Relaxed structures: Pm-3m ZrRu(100) on P63/mmc Ru(0001)

3 cells of ZrRu(100) on 5 of Ru(0001), with [011] along [1-100]; the film is strained by +1.6% and −2.2% in the plane and +0.3% along its normal. The learned potential PET-MAD placed the film on the substrate, for up to three pairs of terminations. DFT then relaxed up to 6 Å on each side of the interface, with the rest of the substrate held and the rest of the film rigid, and the same atoms of each slab alone.

The interface (42 Ru and 12 Zr atoms), relaxed in r2SCAN+rVV10:
54
Lattice="0 4.6751 0 -6.7479 -2.3375 0 0 0 38.4" pbc="T T F"
Ru -6.747 -0.78 7.184
Ru -4.048 -0.78 7.184
Ru -5.397 1.557 7.184
Ru -2.698 1.557 7.184
Ru -1.349 3.895 7.184
Ru -5.398 -1.558 9.236
Ru -4.049 0.779 9.236
Ru -1.349 0.779 9.236
Ru -2.699 3.117 9.236
Ru 0 3.117 9.236
Ru -4.049 -0.78 11.388
Ru -5.399 1.557 11.388
Ru -2.7 1.557 11.388
Ru -0.001 1.557 11.388
Ru -1.35 3.895 11.388
Ru -5.418 -1.568 13.532
Ru -4.052 0.771 13.531
Ru -1.345 0.772 13.545
Ru -2.685 3.107 13.533
Ru -0.013 3.109 13.544
Ru -4.049 -0.799 15.597
Ru -5.405 1.539 15.62
Ru -2.695 1.541 15.625
Ru -0.013 1.558 15.688
Ru -1.338 3.896 15.694
Ru -5.348 -1.612 17.711
Ru -4.057 0.709 17.715
Ru -2.75 3.066 17.715
Ru -6.722 0.785 17.813
Ru -1.377 0.795 17.82
Zr -6.242 -0.763 20.081
Zr -4.003 1.685 20.13
Zr -1.766 3.898 20.071
Ru -4.004 -0.742 21.82
Ru -6.255 1.602 21.8
Ru -1.752 1.601 21.797
Zr -6.253 -0.745 23.392
Zr -4.003 1.59 23.404
Zr -1.753 3.931 23.391
Ru -4.002 -0.744 25.035
Ru -6.252 1.59 25.03
Ru -1.751 1.59 25.03
Zr -6.25 -0.747 26.685
Zr -4.001 1.591 26.685
Zr -1.752 3.929 26.685
Ru -4.002 -0.751 28.246
Ru -6.251 1.586 28.246
Ru -1.752 1.586 28.246
Zr -6.251 -0.755 29.982
Zr -4.002 1.583 29.982
Zr -1.752 3.921 29.982
Ru -4.003 -0.756 31.245
Ru -6.252 1.581 31.245
Ru -1.753 1.582 31.245

The strained slab of Pm-3m ZrRu(100) alone (12 Ru and 12 Zr atoms), relaxed in r2SCAN+rVV10:
24
Lattice="0 4.6751 0 -6.7479 -2.3375 0 0 0 25.6" pbc="T T F"
Zr -6.236 -0.776 7.307
Zr -3.986 1.563 7.308
Zr -1.736 3.899 7.308
Ru -3.985 -0.781 8.822
Ru -6.235 1.557 8.823
Ru -1.736 1.557 8.823
Zr -6.234 -0.782 10.525
Zr -3.985 1.556 10.525
Zr -1.736 3.893 10.525
Ru -3.985 -0.78 12.119
Ru -6.234 1.558 12.12
Ru -1.736 1.558 12.12
Zr -6.234 -0.777 13.79
Zr -3.985 1.56 13.79
Zr -1.736 3.898 13.79
Ru -3.986 -0.782 15.352
Ru -6.235 1.555 15.352
Ru -1.736 1.555 15.352
Zr -6.235 -0.785 17.088
Zr -3.986 1.552 17.088
Zr -1.736 3.89 17.088
Ru -3.987 -0.787 18.35
Ru -6.236 1.551 18.35
Ru -1.737 1.551 18.35

The interface (42 Ru and 12 Zr atoms), relaxed in r2SCAN+rVV10:
54
Lattice="0 4.6751 0 -6.7479 -2.3375 0 0 0 38.4" pbc="T T F"
Ru -6.747 -0.78 7.223
Ru -4.048 -0.78 7.223
Ru -5.397 1.557 7.223
Ru -2.698 1.557 7.223
Ru -1.349 3.895 7.223
Ru -5.398 -1.558 9.275
Ru -4.049 0.779 9.275
Ru -1.349 0.779 9.275
Ru -2.699 3.117 9.275
Ru 0 3.117 9.275
Ru -4.049 -0.78 11.426
Ru -5.399 1.557 11.426
Ru -2.7 1.557 11.426
Ru -0.001 1.557 11.426
Ru -1.35 3.895 11.426
Ru -5.411 -1.562 13.578
Ru -4.052 0.779 13.573
Ru -1.346 0.772 13.567
Ru -2.693 3.112 13.577
Ru -0.01 3.11 13.569
Ru -4.05 -0.801 15.668
Ru -5.413 1.552 15.694
Ru -2.688 1.553 15.695
Ru -0.005 1.568 15.711
Ru -1.348 3.908 15.711
Ru -4.055 0.786 17.727
Ru -5.324 -1.582 17.774
Ru -6.743 0.824 17.798
Ru -1.356 0.818 17.797
Ru -2.772 3.096 17.77
Ru -6.329 -0.536 19.922
Ru -1.75 -0.539 19.926
Ru -4.031 1.951 19.98
Zr -4.039 -0.463 21.316
Zr -6.28 1.832 21.34
Zr -1.793 1.831 21.347
Ru -6.286 -0.489 23.05
Ru -1.791 -0.491 23.051
Ru -4.039 1.848 23.062
Zr -4.04 -0.486 24.622
Zr -6.288 1.849 24.628
Zr -1.791 1.849 24.629
Ru -6.289 -0.487 26.273
Ru -1.79 -0.487 26.273
Ru -4.04 1.851 26.273
Zr -4.036 -0.482 27.901
Zr -6.286 1.855 27.901
Zr -1.787 1.855 27.901
Ru -6.29 -0.491 29.593
Ru -1.791 -0.491 29.593
Ru -4.041 1.846 29.593
Zr -4.04 -0.487 31.162
Zr -6.289 1.851 31.162
Zr -1.79 1.851 31.162

The strained slab of Pm-3m ZrRu(100) alone (12 Ru and 12 Zr atoms), relaxed in r2SCAN+rVV10:
24
Lattice="0 4.6751 0 -6.7479 -2.3375 0 0 0 25.6" pbc="T T F"
Ru -6.29 -0.483 7.272
Ru -1.813 -0.482 7.269
Ru -4.039 1.854 7.272
Zr -6.297 1.855 8.546
Zr -4.046 -0.483 8.566
Zr -1.798 1.856 8.557
Ru -6.297 -0.482 10.297
Ru -1.798 -0.482 10.302
Ru -4.047 1.856 10.303
Zr -4.048 -0.481 11.839
Zr -6.297 1.857 11.832
Zr -1.797 1.857 11.836
Ru -6.297 -0.481 13.493
Ru -1.798 -0.481 13.493
Ru -4.047 1.856 13.493
Zr -4.044 -0.477 15.121
Zr -6.293 1.861 15.121
Zr -1.795 1.861 15.121
Ru -6.298 -0.485 16.813
Ru -1.799 -0.485 16.813
Ru -4.048 1.852 16.813
Zr -4.047 -0.481 18.381
Zr -6.297 1.856 18.381
Zr -1.798 1.856 18.381
